Relaxed structures from a DFT study of a single Rh adatom at an A step (with a square microfacet), with Cu in every second site of its edge, of Rh(111)

They can include metastable forms and reference structures, such as a clean host or a free molecule. Learned potentials proposed many of the starting structures, and made any amorphous part.

A clean slab (Cu2Rh78, net moment 1 μB), relaxed in r2SCAN+rVV10 with the first 40 atoms held:
80
Lattice="10.7147 0 0 0 11.0444 0 0 0 24.2" pbc="T T F"
Rh 0 1.299 2
Rh 2.679 1.299 2
Rh 5.357 1.299 2
Rh 8.036 1.299 2
Rh 1.339 10.07 2.459
Rh 4.018 10.07 2.459
Rh 6.697 10.07 2.459
Rh 9.375 10.07 2.459
Rh 0 7.796 2.919
Rh 2.679 7.796 2.919
Rh 5.357 7.796 2.919
Rh 8.036 7.796 2.919
Rh 1.339 5.522 3.378
Rh 4.018 5.522 3.378
Rh 6.697 5.522 3.378
Rh 9.375 5.522 3.378
Rh 0 3.248 3.837
Rh 2.679 3.248 3.837
Rh 5.357 3.248 3.837
Rh 8.036 3.248 3.837
Rh 1.339 0.974 4.297
Rh 4.018 0.974 4.297
Rh 6.697 0.974 4.297
Rh 9.375 0.974 4.297
Rh 0 9.745 4.756
Rh 2.679 9.745 4.756
Rh 5.357 9.745 4.756
Rh 8.036 9.745 4.756
Rh 1.339 7.471 5.216
Rh 4.018 7.471 5.216
Rh 6.697 7.471 5.216
Rh 9.375 7.471 5.216
Rh 0 5.197 5.675
Rh 2.679 5.197 5.675
Rh 5.357 5.197 5.675
Rh 8.036 5.197 5.675
Rh 1.339 2.924 6.134
Rh 4.018 2.924 6.134
Rh 6.697 2.924 6.134
Rh 9.375 2.924 6.134
Rh 2.68 0.653 6.581
Rh 5.355 0.653 6.581
Rh 8.038 0.653 6.581
Rh 10.713 0.653 6.581
Rh 1.339 9.437 7.028
Rh 4.018 9.432 7.027
Rh 6.697 9.437 7.028
Rh 9.375 9.432 7.027
Rh 2.68 7.167 7.49
Rh 5.356 7.167 7.49
Rh 8.037 7.167 7.49
Rh 10.713 7.167 7.49
Rh 1.339 4.89 7.927
Rh 4.018 4.886 7.926
Rh 6.697 4.89 7.927
Rh 9.375 4.886 7.926
Rh 0.004 2.592 8.386
Rh 2.674 2.592 8.386
Rh 5.362 2.592 8.386
Rh 8.031 2.592 8.386
Rh 1.339 0.325 8.913
Rh 4.018 0.328 8.907
Rh 6.697 0.325 8.913
Rh 9.375 0.328 8.907
Rh 0.003 9.111 9.291
Rh 2.675 9.111 9.291
Rh 5.361 9.111 9.291
Rh 8.032 9.111 9.291
Rh 1.339 6.83 9.753
Rh 4.018 6.826 9.754
Rh 6.697 6.83 9.753
Rh 9.375 6.826 9.754
Rh 0.006 4.577 10.188
Rh 2.672 4.577 10.188
Rh 5.364 4.577 10.188
Rh 8.029 4.577 10.188
Rh 1.339 2.344 10.597
Rh 6.697 2.344 10.597
Cu 4.018 2.373 10.555
Cu 9.375 2.373 10.555

A clean slab (Cu2Rh78), relaxed in PBEsol with the first 40 atoms held:
80
Lattice="10.692 0 0 0 11.0211 0 0 0 24.1489" pbc="T T F"
Rh 0 1.297 1.996
Rh 2.673 1.297 1.996
Rh 5.346 1.297 1.996
Rh 8.019 1.297 1.996
Rh 1.336 10.049 2.454
Rh 4.009 10.049 2.454
Rh 6.682 10.049 2.454
Rh 9.355 10.049 2.454
Rh 0 7.78 2.913
Rh 2.673 7.78 2.913
Rh 5.346 7.78 2.913
Rh 8.019 7.78 2.913
Rh 1.336 5.511 3.371
Rh 4.009 5.511 3.371
Rh 6.682 5.511 3.371
Rh 9.355 5.511 3.371
Rh 0 3.241 3.829
Rh 2.673 3.241 3.829
Rh 5.346 3.241 3.829
Rh 8.019 3.241 3.829
Rh 1.336 0.972 4.288
Rh 4.009 0.972 4.288
Rh 6.682 0.972 4.288
Rh 9.355 0.972 4.288
Rh 0 9.725 4.746
Rh 2.673 9.725 4.746
Rh 5.346 9.725 4.746
Rh 8.019 9.725 4.746
Rh 1.336 7.455 5.205
Rh 4.009 7.455 5.205
Rh 6.682 7.455 5.205
Rh 9.355 7.455 5.205
Rh 0 5.186 5.663
Rh 2.673 5.186 5.663
Rh 5.346 5.186 5.663
Rh 8.019 5.186 5.663
Rh 1.336 2.917 6.122
Rh 4.009 2.917 6.122
Rh 6.682 2.917 6.122
Rh 9.355 2.917 6.122
Rh -0.001 0.652 6.563
Rh 2.674 0.652 6.563
Rh 5.345 0.652 6.563
Rh 8.02 0.652 6.563
Rh 1.336 9.419 7.005
Rh 4.009 9.416 7.007
Rh 6.682 9.419 7.005
Rh 9.355 9.416 7.007
Rh 2.674 7.155 7.466
Rh 5.345 7.155 7.466
Rh 8.02 7.155 7.466
Rh 10.691 7.155 7.466
Rh 1.336 4.88 7.899
Rh 4.009 4.877 7.904
Rh 6.682 4.88 7.899
Rh 9.355 4.877 7.904
Rh 0.006 2.584 8.363
Rh 2.667 2.584 8.363
Rh 5.352 2.584 8.363
Rh 8.013 2.584 8.363
Rh 1.336 0.325 8.892
Rh 4.009 0.327 8.881
Rh 6.682 0.325 8.892
Rh 9.355 0.327 8.881
Rh 0.005 9.088 9.26
Rh 2.668 9.088 9.26
Rh 5.351 9.088 9.26
Rh 8.014 9.088 9.26
Rh 1.336 6.815 9.714
Rh 4.009 6.801 9.721
Rh 6.682 6.815 9.714
Rh 9.355 6.801 9.721
Rh 0.009 4.574 10.15
Rh 2.664 4.574 10.15
Rh 5.355 4.574 10.15
Rh 8.01 4.574 10.15
Cu 4.009 2.379 10.527
Cu 9.355 2.379 10.527
Rh 1.336 2.352 10.557
Rh 6.682 2.352 10.557

A clean slab (Cu2Rh78), relaxed in RPBE with the first 40 atoms held:
80
Lattice="10.9002 0 0 0 11.2357 0 0 0 24.6191" pbc="T T F"
Rh 0 1.322 2.035
Rh 2.725 1.322 2.035
Rh 5.45 1.322 2.035
Rh 8.175 1.322 2.035
Rh 1.362 10.244 2.502
Rh 4.087 10.244 2.502
Rh 6.812 10.244 2.502
Rh 9.538 10.244 2.502
Rh 0 7.931 2.969
Rh 2.725 7.931 2.969
Rh 5.45 7.931 2.969
Rh 8.175 7.931 2.969
Rh 1.362 5.618 3.437
Rh 4.087 5.618 3.437
Rh 6.812 5.618 3.437
Rh 9.538 5.618 3.437
Rh 0 3.305 3.904
Rh 2.725 3.305 3.904
Rh 5.45 3.305 3.904
Rh 8.175 3.305 3.904
Rh 1.362 0.991 4.371
Rh 4.087 0.991 4.371
Rh 6.812 0.991 4.371
Rh 9.538 0.991 4.371
Rh 0 9.914 4.839
Rh 2.725 9.914 4.839
Rh 5.45 9.914 4.839
Rh 8.175 9.914 4.839
Rh 1.362 7.601 5.306
Rh 4.087 7.601 5.306
Rh 6.812 7.601 5.306
Rh 9.538 7.601 5.306
Rh 0 5.287 5.773
Rh 2.725 5.287 5.773
Rh 5.45 5.287 5.773
Rh 8.175 5.287 5.773
Rh 1.362 2.974 6.241
Rh 4.087 2.974 6.241
Rh 6.812 2.974 6.241
Rh 9.538 2.974 6.241
Rh 2.726 0.665 6.684
Rh 5.449 0.665 6.684
Rh 8.176 0.665 6.684
Rh 10.899 0.665 6.684
Rh 1.362 9.603 7.137
Rh 4.087 9.599 7.136
Rh 6.812 9.603 7.137
Rh 9.538 9.599 7.136
Rh 2.726 7.295 7.607
Rh 5.449 7.295 7.607
Rh 8.176 7.295 7.607
Rh 10.899 7.295 7.607
Rh 1.362 4.973 8.048
Rh 6.812 4.973 8.048
Rh 4.087 4.971 8.053
Rh 9.538 4.971 8.053
Rh 0.006 2.632 8.525
Rh 2.719 2.632 8.525
Rh 5.456 2.632 8.525
Rh 8.169 2.632 8.525
Rh 4.087 0.329 9.046
Rh 9.538 0.329 9.046
Rh 1.362 0.331 9.06
Rh 6.812 0.331 9.06
Rh 0.006 9.265 9.435
Rh 2.719 9.265 9.435
Rh 5.456 9.265 9.435
Rh 8.169 9.265 9.435
Rh 1.362 6.948 9.9
Rh 4.087 6.931 9.908
Rh 6.812 6.948 9.9
Rh 9.538 6.931 9.908
Rh 0.01 4.666 10.345
Rh 2.714 4.666 10.345
Rh 5.46 4.666 10.345
Rh 8.165 4.666 10.345
Rh 1.362 2.398 10.769
Cu 4.087 2.417 10.753
Rh 6.812 2.398 10.769
Cu 9.538 2.417 10.753
